Relaxed structures from a DFT study of the gas-phase ligand exchange RhF6 + AlH3 → RhHF5 + AlH2F

They can include metastable forms and fragments. Learned potentials proposed many of the starting structures.

A free molecule (5 F, 1 H and 1 Rh atoms, quartet), relaxed in ωB97X-D3(BJ):
7
pbc="F F F"
Rh 0.025 -0.047 -0.055
F -0.199 0.749 -1.769
F -1.596 -0.864 -0.032
F 1.697 0.606 0.221
F -0.72 1.513 0.585
F 0.777 -1.665 -0.421
H 0.016 -0.291 1.471

A free molecule (5 F, 1 H and 1 Rh atoms, doublet), relaxed in ωB97X-D3(BJ):
7
pbc="F F F"
Rh 0.058 0.147 -0.102
F 1.681 -0.064 0.662
F -0.426 1.332 1.252
F -0.793 -1.874 1.36
F -1.596 0.283 -0.812
F 0.514 -1.102 -1.408
H 0.561 1.278 -0.952

The products' complex (1 Al, 6 F, 3 H and 1 Rh atoms, quartet), relaxed in ωB97X-D3(BJ):
11
pbc="F F F"
Rh 0.092 -1.235 0.72
F -0.278 -3.013 0.482
F -0.417 -0.285 -1.224
F 0.448 0.713 0.858
F -1.564 -0.901 1.341
F 1.802 -1.445 0.212
F 1.547 1.798 -1.396
Al 0.048 1.362 -0.856
H 0.502 -1.61 2.123
H -1.076 2.463 -0.342
H -1.103 2.152 -1.919

The reactants' complex (1 Al, 6 F, 3 H and 1 Rh atoms, quartet), relaxed in ωB97X-D3(BJ):
11
pbc="F F F"
Rh -1.389 -0.513 0.163
F 0.092 -0.48 -1.305
F -2.307 -0.405 1.711
F -0.391 1.418 0.234
F -2.73 -0.088 -0.965
F -1.817 -2.31 0.022
F 0.469 -0.759 1.08
Al 1.031 0.446 -0.106
H 2.686 -0.135 -0.45
H 2.023 1.527 -1.122
H 2.333 1.298 0.737
